Relaxed surfaces of Te2Co3Cu3O12 (R-3)

Miller indices refer to the conventional cell with roughly a = 13.6 Å, c = 8.3 Å. A slab's termination, or an adsorbate's site, needn't be the most stable one. Unless it was free, the lattice is the bulk crystal's, which may come from another functional.

A (02-21) slab (12 Co, 12 Cu, 48 O and 8 Te atoms, net moment 20 μB), relaxed in r2SCAN+U:
80
Lattice="9.5899 0 0 -0.1889 9.588 0 0 0 23.8471" pbc="T T F"
Co 0.479 1.991 7.631
Co 7.236 9.295 7.809
O 8.329 1.448 7.886
Cu 4.57 7.446 7.935
O 6.363 7.557 7.921
Cu 2.584 4.599 8.119
O 6.415 3.364 8.213
O 8.124 5.63 8.197
O 1.774 0.893 8.342
O 3.728 3.006 8.263
O 2.942 8.179 8.251
O 1.31 6.027 8.427
O 1.264 3.339 8.658
O 3.877 5.844 8.792
O 8.603 8.299 8.807
O 6.126 0.7 8.918
Cu -0.041 4.75 9.047
Te 7.229 2.226 9.401
Co 5.054 4.21 9.366
Te 7.488 6.843 9.417
Co 0.286 0.085 9.644
Te 2.658 2.119 9.59
Te 2.421 7.045 9.677
Cu 4.963 9.144 10.033
O 8.571 3.459 10.06
O 6.146 5.678 10.273
O 3.825 0.883 10.478
O 1.31 8.361 10.525
O 8.271 1.007 10.638
O 6.554 8.138 10.684
O 1.319 1.45 10.817
O 6.081 2.965 10.782
O 3.352 3.453 10.792
O 8.648 6.115 10.788
O 3.873 7.758 10.799
O 1.822 5.846 11.041
Co 7.407 4.523 11.499
Cu -0.039 2.295 11.815
Co 5.322 6.79 11.841
Cu 2.344 9.333 11.896
Co 4.638 2.242 12.011
Cu 0.41 6.737 12.038
Cu 7.428 9.286 11.957
Co 2.555 4.51 12.354
O 8.138 3.186 12.812
O 6.088 1.272 13.05
O 8.64 7.581 13.035
O 1.312 2.917 13.064
O 6.607 5.578 13.059
O 3.878 6.067 13.07
O 3.405 0.894 13.167
O 1.689 8.025 13.214
O 8.65 0.669 13.327
O 6.134 8.148 13.373
O 3.814 3.353 13.579
O 1.389 5.574 13.794
Cu 4.809 9.476 13.818
Te 7.539 1.986 14.175
Co 0.084 8.946 14.21
Te 7.3 6.911 14.262
Te 2.472 2.188 14.435
Co 4.906 4.821 14.485
Te 2.731 6.808 14.452
Cu 0.411 4.281 14.807
O 3.835 8.333 14.933
O 1.357 0.732 15.047
O 6.082 3.186 15.058
O 8.695 5.689 15.191
O 8.649 3.002 15.425
O 8.186 8.135 15.51
O 7.017 0.85 15.6
O 3.545 5.67 15.64
O 6.231 6.023 15.588
O 1.838 3.402 15.655
Cu 7.375 4.43 15.732
O 3.598 1.476 15.931
Cu 5.391 1.585 15.917
O 1.632 7.587 15.966
Co 2.537 9.327 16.046
Co -0.106 7.037 16.216

A (02-21) slab (12 Co, 12 Cu, 48 O and 8 Te atoms, net moment 10 μB), relaxed in r2SCAN+U:
80
Lattice="9.5899 0 0 -0.1889 9.588 0 0 0 23.8471" pbc="T T F"
Co 0.467 1.842 7.679
O 8.273 1.438 7.915
Cu 4.629 7.38 7.949
Co 7.239 9.298 7.92
O 6.427 7.556 7.96
Cu 2.577 4.493 8.141
O 6.377 3.385 8.227
O 8.172 5.632 8.202
O 2.974 8.07 8.199
O 3.706 2.928 8.327
O 1.786 0.796 8.377
O 1.322 5.925 8.442
O 1.222 3.248 8.734
O 3.881 5.753 8.803
O 8.641 8.346 8.827
O 6.075 0.684 8.863
Cu -0.06 4.691 9.085
Te 7.175 2.212 9.392
Co 5.037 4.184 9.415
Te 7.547 6.842 9.434
Te 2.616 2.029 9.624
Te 2.436 6.974 9.65
Co 0.224 0.025 9.859
Cu 4.954 9.087 9.978
O 8.464 3.477 10.106
O 6.235 5.627 10.305
O 3.761 0.747 10.455
O 1.338 8.293 10.495
O 8.215 0.989 10.649
O 6.559 8.136 10.664
O 6.003 2.881 10.787
O 8.713 6.151 10.793
O 3.895 7.684 10.757
O 1.256 1.364 10.857
O 3.34 3.338 10.879
O 1.86 5.766 11.047
Co 7.386 4.522 11.526
Cu 9.5 2.288 11.812
Co 5.369 6.792 11.824
Cu 2.443 9.295 11.861
Co 4.634 2.285 12.038
Cu 7.337 9.316 11.972
Cu 0.475 6.675 12.057
Co 2.628 4.528 12.349
O 8.109 3.231 12.799
O 1.266 2.91 13.028
O 6.671 5.617 13.041
O 8.723 7.631 12.994
O 3.41 0.94 13.145
O 6.036 1.353 13.063
O 3.94 6.14 13.072
O 1.76 8.065 13.225
O 6.176 8.209 13.323
O 8.582 0.708 13.361
O 3.75 3.419 13.583
O 1.465 5.585 13.75
Cu 4.805 9.518 13.823
Co 0.152 9.01 13.95
Te 7.498 2.049 14.197
Te 7.362 6.988 14.239
Te 2.411 2.208 14.4
Co 4.939 4.852 14.454
Te 2.784 6.822 14.471
Cu 0.405 4.353 14.778
O 1.316 0.697 14.983
O 3.891 8.352 14.973
O 6.063 3.254 15.109
O 8.752 5.797 15.199
O 8.623 3.089 15.405
O 8.152 8.275 15.433
O 6.263 6.107 15.546
O 6.955 0.932 15.628
O 1.768 3.406 15.633
O 3.58 5.656 15.64
Cu 7.384 4.53 15.686
O 3.51 1.491 15.892
Cu 5.311 1.63 15.906
Co 2.528 9.349 15.912
O 1.706 7.602 15.966
Co -0.085 7.263 16.23

A (02-21) slab with H2O added as an adsorbate (12 Co, 12 Cu, 2 H, 49 O and 8 Te atoms, net moment 24 μB), relaxed in r2SCAN+U with the first 24 atoms held:
83
Lattice="9.5899 0 0 -0.1889 9.588 0 0 0 23.8471" pbc="T T F"
Co 0.504 2.045 6.28
Co 7.255 9.27 6.566
O 8.407 1.39 6.697
Cu 4.58 7.456 6.687
O 6.373 7.539 6.669
Cu 2.598 4.625 6.879
O 3.735 3.017 6.993
O 6.454 3.335 6.951
O 8.127 5.613 6.96
O 2.956 8.193 6.997
O 1.777 0.901 7.082
O 1.318 6.049 7.178
O 1.277 3.374 7.411
O 3.892 5.858 7.548
O 8.613 8.273 7.567
O 6.153 0.692 7.669
Cu -0.024 4.764 7.817
Co 5.077 4.2 8.094
Te 7.255 2.214 8.165
Te 7.49 6.83 8.176
Te 2.661 2.127 8.32
Co 0.281 0.103 8.358
Te 2.427 7.065 8.427
Cu 4.974 9.151 8.788
O 8.593 3.448 8.825
O 6.149 5.671 9.03
O 3.844 0.9 9.177
O 1.29 8.362 9.262
O 8.276 0.999 9.433
O 6.556 8.141 9.433
O 6.097 2.967 9.527
O 3.357 3.453 9.526
O 1.323 1.453 9.561
O 8.653 6.104 9.551
O 3.865 7.785 9.556
O 1.839 5.849 9.784
Co 7.425 4.513 10.267
Cu 9.54 2.264 10.602
Co 5.341 6.83 10.586
Cu 2.308 9.319 10.616
Co 4.639 2.214 10.719
Cu 7.352 9.328 10.75
Cu 0.436 6.742 10.776
Co 2.555 4.479 11.089
O 8.134 3.174 11.598
O 3.392 0.853 11.835
O 6.053 1.309 11.828
O 6.645 5.646 11.796
O 3.89 6.064 11.771
O 8.698 7.615 11.77
O 1.3 2.886 11.867
O 1.711 7.973 11.976
O 6.187 8.201 12.118
O 8.562 0.671 12.192
O 3.836 3.321 12.292
O 1.459 5.494 12.572
Cu 4.865 9.535 12.73
Co 0.125 8.98 12.918
Te 7.461 2.021 12.985
Te 7.375 6.973 13.009
Te 2.541 2.103 13.134
Co 5.019 4.879 13.051
Te 2.773 6.761 13.194
Cu 0.464 4.204 13.57
O 6.194 3.418 13.72
O 3.901 8.238 13.687
O 1.414 0.683 13.809
O 8.83 5.742 13.936
O 8.662 2.977 14.227
O 8.227 8.227 14.238
O 3.657 5.598 14.329
O 6.331 6.101 14.342
O 6.636 1.021 14.395
O 3.792 1.267 14.43
O 1.952 3.281 14.447
Cu 7.495 4.524 14.481
O 1.711 7.496 14.756
Co 2.612 9.248 14.787
Cu 5.33 2.25 14.999
Co -0.073 7.12 15.055
H 3.255 3.327 15.576
H 4.211 4.473 15.572
O 4.168 3.548 15.916

A (02-21) slab with H2O added as an adsorbate (12 Co, 12 Cu, 2 H, 49 O and 8 Te atoms, net moment 22 μB), relaxed in r2SCAN+U with the first 24 atoms held:
83
Lattice="9.5899 0 0 -0.1889 9.588 0 0 0 23.8471" pbc="T T F"
Co 0.504 2.045 6.28
Co 7.255 9.27 6.566
O 8.407 1.39 6.697
Cu 4.58 7.456 6.687
O 6.373 7.539 6.669
Cu 2.598 4.625 6.879
O 3.735 3.017 6.993
O 6.454 3.335 6.951
O 8.127 5.613 6.96
O 2.956 8.193 6.997
O 1.777 0.901 7.082
O 1.318 6.049 7.178
O 1.277 3.374 7.411
O 3.892 5.858 7.548
O 8.613 8.273 7.567
O 6.153 0.692 7.669
Cu -0.024 4.764 7.817
Co 5.077 4.2 8.094
Te 7.255 2.214 8.165
Te 7.49 6.83 8.176
Te 2.661 2.127 8.32
Co 0.281 0.103 8.358
Te 2.427 7.065 8.427
Cu 4.974 9.151 8.788
O 8.584 3.459 8.823
O 6.142 5.669 9.028
O 3.833 0.896 9.212
O 1.313 8.388 9.243
O 8.281 1.002 9.408
O 6.084 2.962 9.523
O 3.357 3.457 9.532
O 6.569 8.125 9.452
O 1.327 1.457 9.551
O 8.639 6.103 9.554
O 3.885 7.764 9.556
O 1.819 5.872 9.785
Co 7.397 4.514 10.266
Cu 9.541 2.27 10.554
Co 5.327 6.784 10.622
Cu 2.324 9.384 10.61
Cu 7.523 9.206 10.72
Co 4.637 2.25 10.755
Cu 0.381 6.769 10.776
Co 2.551 4.529 11.079
O 8.115 3.139 11.553
O 6.077 1.212 11.752
O 1.294 2.943 11.796
O 6.582 5.562 11.826
O 8.593 7.581 11.803
O 3.395 0.923 11.909
O 3.854 6.082 11.87
O 1.657 8.061 11.88
O 8.666 0.617 12.095
O 6.091 8.093 12.207
O 3.791 3.388 12.335
O 1.33 5.594 12.468
Cu 4.779 9.449 12.552
Te 7.507 1.912 12.896
Te 2.631 6.875 13.142
Te 7.287 6.868 13.067
Co 0.059 8.881 13.08
Te 2.461 2.21 13.179
Cu 0.317 4.2 13.336
Co 4.819 4.842 13.311
O 3.759 8.358 13.679
O 1.324 0.796 13.769
O 6.028 3.101 13.787
O 8.625 5.55 13.876
O 8.627 2.927 14.126
O 6.992 0.764 14.317
O 8.265 7.962 14.347
O 1.792 3.44 14.366
O 3.356 5.763 14.445
O 6.183 5.949 14.373
Cu 7.318 4.332 14.458
O 1.416 7.748 14.491
O 3.573 1.509 14.693
Cu 5.369 1.493 14.651
Co 2.465 9.374 14.789
Co -0.07 6.702 15.061
H 2.093 5.601 15.521
H 1.07 4.527 15.814
O 1.191 5.482 15.965

A (02-21) slab with H2O added as an adsorbate (12 Co, 12 Cu, 2 H, 49 O and 8 Te atoms, net moment 24 μB), relaxed in r2SCAN+U with the first 24 atoms held:
83
Lattice="9.5899 0 0 -0.1889 9.588 0 0 0 23.8471" pbc="T T F"
Co 0.504 2.045 6.28
Co 7.255 9.27 6.566
O 8.407 1.39 6.697
Cu 4.58 7.456 6.687
O 6.373 7.539 6.669
Cu 2.598 4.625 6.879
O 3.735 3.017 6.993
O 6.454 3.335 6.951
O 8.127 5.613 6.96
O 2.956 8.193 6.997
O 1.777 0.901 7.082
O 1.318 6.049 7.178
O 1.277 3.374 7.411
O 3.892 5.858 7.548
O 8.613 8.273 7.567
O 6.153 0.692 7.669
Cu -0.024 4.764 7.817
Co 5.077 4.2 8.094
Te 7.255 2.214 8.165
Te 7.49 6.83 8.176
Te 2.661 2.127 8.32
Co 0.281 0.103 8.358
Te 2.427 7.065 8.427
Cu 4.974 9.151 8.788
O 8.583 3.459 8.824
O 6.142 5.669 9.026
O 3.833 0.896 9.214
O 1.313 8.389 9.241
O 8.281 1.002 9.41
O 6.084 2.961 9.524
O 3.358 3.457 9.533
O 6.571 8.126 9.452
O 1.327 1.457 9.551
O 8.637 6.106 9.558
O 3.884 7.764 9.556
O 1.816 5.875 9.785
Co 7.395 4.516 10.268
Cu 9.54 2.268 10.554
Co 5.327 6.784 10.621
Cu 2.324 9.382 10.608
Cu 7.525 9.206 10.721
Co 4.635 2.25 10.756
Cu 0.377 6.781 10.775
Co 2.55 4.526 11.075
O 8.113 3.136 11.551
O 6.076 1.213 11.753
O 1.295 2.935 11.795
O 6.572 5.564 11.824
O 8.589 7.593 11.811
O 3.393 0.92 11.911
O 3.857 6.073 11.867
O 1.656 8.053 11.872
O 8.665 0.617 12.102
O 6.083 8.088 12.202
O 3.789 3.387 12.342
O 1.339 5.585 12.462
Cu 4.78 9.448 12.551
Te 7.505 1.913 12.897
Te 2.633 6.865 13.135
Te 7.283 6.867 13.068
Co 0.053 8.873 13.091
Te 2.459 2.207 13.179
Cu 0.316 4.197 13.327
Co 4.82 4.843 13.315
O 3.759 8.351 13.672
O 1.322 0.791 13.771
O 6.03 3.11 13.786
O 8.632 5.559 13.817
O 8.628 2.929 14.126
O 6.983 0.773 14.322
O 1.782 3.442 14.366
Cu 7.331 4.339 14.441
O 3.351 5.758 14.448
O 6.19 5.942 14.38
O 8.215 7.98 14.356
O 1.408 7.732 14.465
O 3.565 1.505 14.694
Cu 5.363 1.507 14.65
Co 2.465 9.363 14.775
Co -0.089 6.704 15.14
H 2.114 5.629 15.586
H 1.149 4.496 15.818
O 1.229 5.445 16.039

A (02-21) slab with H2O added as an adsorbate (12 Co, 12 Cu, 2 H, 49 O and 8 Te atoms, net moment 24 μB), relaxed in r2SCAN+U with the first 24 atoms held:
83
Lattice="9.5899 0 0 -0.1889 9.588 0 0 0 23.8471" pbc="T T F"
Co 0.504 2.045 6.28
Co 7.255 9.27 6.566
O 8.407 1.39 6.697
Cu 4.58 7.456 6.687
O 6.373 7.539 6.669
Cu 2.598 4.625 6.879
O 3.735 3.017 6.993
O 6.454 3.335 6.951
O 8.127 5.613 6.96
O 2.956 8.193 6.997
O 1.777 0.901 7.082
O 1.318 6.049 7.178
O 1.277 3.374 7.411
O 3.892 5.858 7.548
O 8.613 8.273 7.567
O 6.153 0.692 7.669
Cu -0.024 4.764 7.817
Co 5.077 4.2 8.094
Te 7.255 2.214 8.165
Te 7.49 6.83 8.176
Te 2.661 2.127 8.32
Co 0.281 0.103 8.358
Te 2.427 7.065 8.427
Cu 4.974 9.151 8.788
O 8.588 3.452 8.829
O 6.144 5.667 9.025
O 3.835 0.898 9.211
O 1.309 8.377 9.26
O 8.277 1.003 9.429
O 6.555 8.135 9.422
O 1.319 1.454 9.544
O 6.094 2.963 9.53
O 3.366 3.451 9.535
O 8.64 6.091 9.553
O 3.868 7.782 9.553
O 1.842 5.846 9.775
Co 7.396 4.518 10.277
Cu -0.035 2.279 10.573
Co 5.299 6.815 10.587
Cu 2.346 9.347 10.632
Co 4.629 2.247 10.744
Cu 7.393 9.3 10.732
Cu 0.432 6.748 10.754
Co 2.579 4.502 11.096
O 8.168 3.199 11.602
O 8.671 7.645 11.693
O 1.357 2.896 11.783
O 6.517 5.627 11.805
O 3.854 6.059 11.813
O 3.414 0.885 11.919
O 6.053 1.378 11.859
O 1.711 8.018 11.932
O 6.177 8.215 12.079
O 8.59 0.648 12.176
O 3.875 3.334 12.384
O 1.373 5.537 12.502
Cu 4.837 9.522 12.655
Te 7.38 6.941 12.925
Te 7.533 2.012 12.965
Co 0.104 8.898 13.018
Te 2.484 2.173 13.18
Co 4.97 4.878 13.203
Te 2.68 6.786 13.182
Cu 0.359 4.222 13.463
O 8.502 5.556 13.632
O 3.851 8.282 13.714
O 1.371 0.735 13.788
O 6.337 3.512 13.975
O 8.793 2.81 14.206
O 8.255 8.066 14.227
O 6.087 6.388 14.31
O 6.694 0.984 14.353
O 1.837 3.427 14.367
O 3.553 5.683 14.38
H 5.373 7.037 14.464
O 1.469 7.563 14.572
O 3.62 1.421 14.674
Cu 5.266 2.156 14.667
Co 2.503 9.275 14.781
Cu 7.69 4.184 15.09
Co 9.391 6.663 15.062
O 8.723 5.232 16.276
H 9.299 4.781 16.898

A (02-21) slab with NH3 added as an adsorbate (12 Co, 12 Cu, 3 H, 1 N, 48 O and 8 Te atoms, net moment 24 μB), relaxed in r2SCAN+U with the first 24 atoms held:
84
Lattice="9.5899 0 0 -0.1889 9.588 0 0 0 23.8471" pbc="T T F"
Co 0.504 2.045 6.28
Co 7.255 9.27 6.566
O 8.407 1.39 6.697
Cu 4.58 7.456 6.687
O 6.373 7.539 6.669
Cu 2.598 4.625 6.879
O 3.735 3.017 6.993
O 6.454 3.335 6.951
O 8.127 5.613 6.96
O 2.956 8.193 6.997
O 1.777 0.901 7.082
O 1.318 6.049 7.178
O 1.277 3.374 7.411
O 3.892 5.858 7.548
O 8.613 8.273 7.567
O 6.153 0.692 7.669
Cu -0.024 4.764 7.817
Co 5.077 4.2 8.094
Te 7.255 2.214 8.165
Te 7.49 6.83 8.176
Te 2.661 2.127 8.32
Co 0.281 0.103 8.358
Te 2.427 7.065 8.427
Cu 4.974 9.151 8.788
O 8.584 3.458 8.825
O 6.143 5.668 9.024
O 3.833 0.896 9.215
O 1.312 8.388 9.244
O 8.28 1.002 9.41
O 1.326 1.456 9.55
O 6.086 2.961 9.525
O 3.36 3.457 9.53
O 6.569 8.126 9.45
O 8.638 6.106 9.558
O 3.882 7.766 9.555
O 1.816 5.873 9.784
Co 7.397 4.515 10.268
Cu 9.542 2.271 10.556
Co 5.322 6.783 10.614
Cu 2.321 9.376 10.614
Cu 7.514 9.215 10.721
Co 4.638 2.246 10.754
Cu 0.382 6.782 10.774
Co 2.551 4.523 11.073
O 8.117 3.14 11.559
O 6.077 1.22 11.768
O 1.301 2.931 11.79
O 6.572 5.569 11.817
O 8.593 7.599 11.802
O 3.391 0.914 11.914
O 3.856 6.07 11.854
O 1.659 8.046 11.884
O 8.664 0.621 12.107
O 6.084 8.098 12.189
O 3.797 3.378 12.333
O 1.344 5.577 12.471
Cu 4.777 9.448 12.554
Te 7.513 1.921 12.905
Te 2.643 6.846 13.145
Te 7.284 6.877 13.053
Co 0.059 8.874 13.082
Te 2.459 2.21 13.174
Co 4.825 4.84 13.304
Cu 0.34 4.214 13.382
O 3.762 8.344 13.676
O 1.318 0.792 13.773
O 6.036 3.121 13.791
O 8.638 5.579 13.803
O 8.631 2.942 14.144
O 6.99 0.789 14.338
O 8.2 7.999 14.346
O 1.799 3.443 14.37
Cu 7.337 4.357 14.43
O 3.38 5.739 14.435
O 6.197 5.955 14.371
O 1.416 7.716 14.482
Cu 5.362 1.513 14.646
O 3.565 1.501 14.694
Co 2.466 9.36 14.756
Co -0.117 6.739 15.145
H 1.944 5.489 15.773
H 0.776 4.475 16.237
N 1.038 5.458 16.278
H 1.222 5.695 17.246

A (02-21) slab with NH3 added as an adsorbate (12 Co, 12 Cu, 3 H, 1 N, 48 O and 8 Te atoms, net moment 24 μB), relaxed in r2SCAN+U with the first 24 atoms held:
84
Lattice="9.5899 0 0 -0.1889 9.588 0 0 0 23.8471" pbc="T T F"
Co 0.504 2.045 6.28
Co 7.255 9.27 6.566
O 8.407 1.39 6.697
Cu 4.58 7.456 6.687
O 6.373 7.539 6.669
Cu 2.598 4.625 6.879
O 3.735 3.017 6.993
O 6.454 3.335 6.951
O 8.127 5.613 6.96
O 2.956 8.193 6.997
O 1.777 0.901 7.082
O 1.318 6.049 7.178
O 1.277 3.374 7.411
O 3.892 5.858 7.548
O 8.613 8.273 7.567
O 6.153 0.692 7.669
Cu -0.024 4.764 7.817
Co 5.077 4.2 8.094
Te 7.255 2.214 8.165
Te 7.49 6.83 8.176
Te 2.661 2.127 8.32
Co 0.281 0.103 8.358
Te 2.427 7.065 8.427
Cu 4.974 9.151 8.788
O 8.586 3.458 8.822
O 6.141 5.671 9.007
O 3.831 0.893 9.219
O 1.309 8.389 9.249
O 8.274 1.012 9.411
O 6.579 8.132 9.44
O 6.089 2.954 9.53
O 3.37 3.448 9.534
O 8.644 6.092 9.548
O 1.324 1.457 9.551
O 3.871 7.78 9.558
O 1.829 5.883 9.8
Co 7.399 4.509 10.263
Cu -0.045 2.271 10.567
Co 5.307 6.805 10.591
Cu 2.321 9.365 10.617
Cu 7.555 9.221 10.724
Co 4.664 2.208 10.76
Cu 0.36 6.82 10.751
Co 2.572 4.5 11.07
O 8.146 3.164 11.567
O 6.49 5.566 11.74
O 8.539 7.677 11.7
O 1.333 2.891 11.815
O 3.405 0.866 11.932
O 6.072 1.265 11.879
O 3.855 6.084 11.883
O 1.63 8.037 11.91
O 8.671 0.663 12.132
O 6.045 8.078 12.169
O 3.843 3.341 12.337
O 1.41 5.509 12.471
Cu 4.801 9.427 12.631
Te 7.56 1.99 12.961
Te 7.282 6.842 12.99
Co 5.01 4.815 13.146
Te 2.607 6.831 13.134
Co 0.006 8.879 13.095
Te 2.494 2.167 13.174
Cu 0.344 4.206 13.405
O 8.645 5.586 13.451
O 3.752 8.252 13.741
O 1.332 0.773 13.803
O 6.18 3.267 13.846
O 8.724 2.932 14.195
O 6.198 5.987 14.318
O 8.177 7.989 14.262
O 6.994 0.879 14.399
O 1.893 3.484 14.363
O 3.383 5.581 14.43
H 2.782 4.761 14.476
O 1.396 7.56 14.534
O 3.59 1.443 14.674
Cu 5.387 1.672 14.671
Co 2.434 9.29 14.782
Cu 7.409 4.351 14.896
Co 9.337 6.578 15.053
N 8.548 5.208 16.255
H 9.185 4.497 16.603
H 8.027 5.548 17.057

A (02-21) slab (12 Co, 12 Cu, 48 O and 8 Te atoms, net moment 24 μB), relaxed in r2SCAN+U with the first 24 atoms held:
80
Lattice="9.5899 0 0 -0.1889 9.588 0 0 0 23.8471" pbc="T T F"
Co 0.504 2.045 6.28
Co 7.255 9.27 6.566
O 8.407 1.39 6.697
Cu 4.58 7.456 6.687
O 6.373 7.539 6.669
Cu 2.598 4.625 6.879
O 3.735 3.017 6.993
O 6.454 3.335 6.951
O 8.127 5.613 6.96
O 2.956 8.193 6.997
O 1.777 0.901 7.082
O 1.318 6.049 7.178
O 1.277 3.374 7.411
O 3.892 5.858 7.548
O 8.613 8.273 7.567
O 6.153 0.692 7.669
Cu -0.024 4.764 7.817
Co 5.077 4.2 8.094
Te 7.255 2.214 8.165
Te 7.49 6.83 8.176
Te 2.661 2.127 8.32
Co 0.281 0.103 8.358
Te 2.427 7.065 8.427
Cu 4.974 9.151 8.788
O 8.588 3.455 8.824
O 6.146 5.668 9.026
O 3.836 0.897 9.21
O 1.308 8.38 9.258
O 8.279 1.001 9.408
O 6.559 8.129 9.44
O 1.324 1.454 9.549
O 6.09 2.963 9.525
O 3.359 3.457 9.528
O 8.644 6.107 9.554
O 3.876 7.772 9.555
O 1.825 5.863 9.786
Co 7.406 4.517 10.261
Cu -0.037 2.286 10.561
Co 5.321 6.787 10.597
Cu 2.328 9.357 10.628
Co 4.639 2.245 10.75
Cu 7.445 9.262 10.719
Cu 0.407 6.747 10.787
Co 2.553 4.515 11.087
O 8.135 3.17 11.562
O 6.084 1.26 11.792
O 1.316 2.925 11.795
O 6.601 5.574 11.819
O 3.871 6.069 11.822
O 8.635 7.579 11.797
O 3.402 0.902 11.907
O 1.681 8.032 11.939
O 8.652 0.652 12.088
O 6.124 8.135 12.137
O 3.814 3.364 12.32
O 1.373 5.577 12.524
Cu 4.798 9.469 12.56
Te 7.532 1.967 12.92
Te 7.3 6.905 13.026
Co 0.09 8.929 12.989
Te 2.471 2.201 13.17
Te 2.706 6.818 13.183
Co 4.883 4.831 13.253
Cu 0.396 4.268 13.533
O 3.808 8.34 13.678
O 1.348 0.758 13.781
O 6.067 3.174 13.799
O 8.684 5.657 13.934
O 8.642 2.982 14.17
O 7.002 0.838 14.349
O 8.184 8.13 14.265
O 1.835 3.417 14.387
O 3.507 5.697 14.397
O 6.226 6.014 14.353
Cu 7.362 4.407 14.468
O 3.588 1.492 14.675
Cu 5.381 1.575 14.66
O 1.553 7.641 14.65
Co 2.516 9.349 14.782
Co -0.132 6.984 15.066
